Relaxed point defects in BiNaTe2 (Fd-3m)

Each is one defect in a periodic cell, named by the atoms that it adds and removes. Nearby atoms may have rearranged, and its site needn't be the most stable one. Unless it was free, the lattice is the bulk crystal's, which may come from another functional.

One Bi vacancy (Bi15Na16Te32, net moment 0.5 μB), relaxed in r2SCAN+rVV10:
63
Lattice="0 12.7155 0 -12.7155 0 0 -12.7155 12.7155 12.7155" pbc="T T T"
Te -9.293 0.048 0.047
Te -12.652 3.04 0.026
Bi -9.477 3.054 0.007
Na -0.008 6.37 0.003
Te -3.219 6.526 0.018
Te -6.379 9.51 0.015
Te -0.322 12.751 0.037
Te -12.65 12.741 3.042
Te -9.548 3.149 3.148
Te -6.318 6.396 3.139
Te -3.216 9.524 3.092
Bi -9.476 12.723 3.053
Te -15.844 3.189 3.188
Bi -12.694 3.178 3.178
Na -6.344 3.185 3.184
Te -12.742 6.321 3.204
Na -9.527 6.363 3.17
Bi -3.181 6.381 3.162
Na -12.716 9.527 3.183
Bi -6.355 9.548 3.168
Te -9.503 9.581 3.195
Te -6.292 12.683 3.214
Na -15.819 12.703 3.285
Te -15.872 6.309 6.308
Na -15.911 9.52 6.293
Bi -9.546 9.56 6.341
Te -6.406 9.565 6.316
Te -9.515 12.675 6.335
Te -12.742 15.92 6.321
Bi -12.705 6.363 6.362
Te -9.584 6.385 6.384
Na -6.37 6.353 6.352
Te -12.701 9.517 6.394
Na -12.724 12.719 6.373
Bi -6.383 12.712 6.372
Te -19.033 15.856 6.396
Bi -15.896 15.876 6.381
Na -9.527 15.886 6.362
Te -15.935 12.734 6.526
Na -19.125 9.523 9.523
Te -15.911 9.527 9.527
Te -9.609 9.501 9.499
Te -19.095 12.732 9.509
Te -15.932 15.807 9.524
Bi -19.071 15.884 9.548
Na -12.716 15.899 9.527
Na -15.911 19.008 9.519
Te -12.701 19.111 9.517
Bi -12.729 9.557 9.555
Na -9.623 12.705 9.554
Te -22.219 15.912 9.581
Te -19.122 19.032 9.564
Bi -22.262 19.058 9.559
Bi -15.994 12.612 9.67
Te -12.856 12.691 9.712
Bi -15.993 22.381 12.611
Na -18.937 12.715 12.714
Te -19.009 15.931 12.682
Na -15.82 16 12.703
Te -22.23 19.053 12.674
Bi -19.1 19.088 12.711
Na -22.337 22.272 12.703
Te -12.855 22.43 12.691
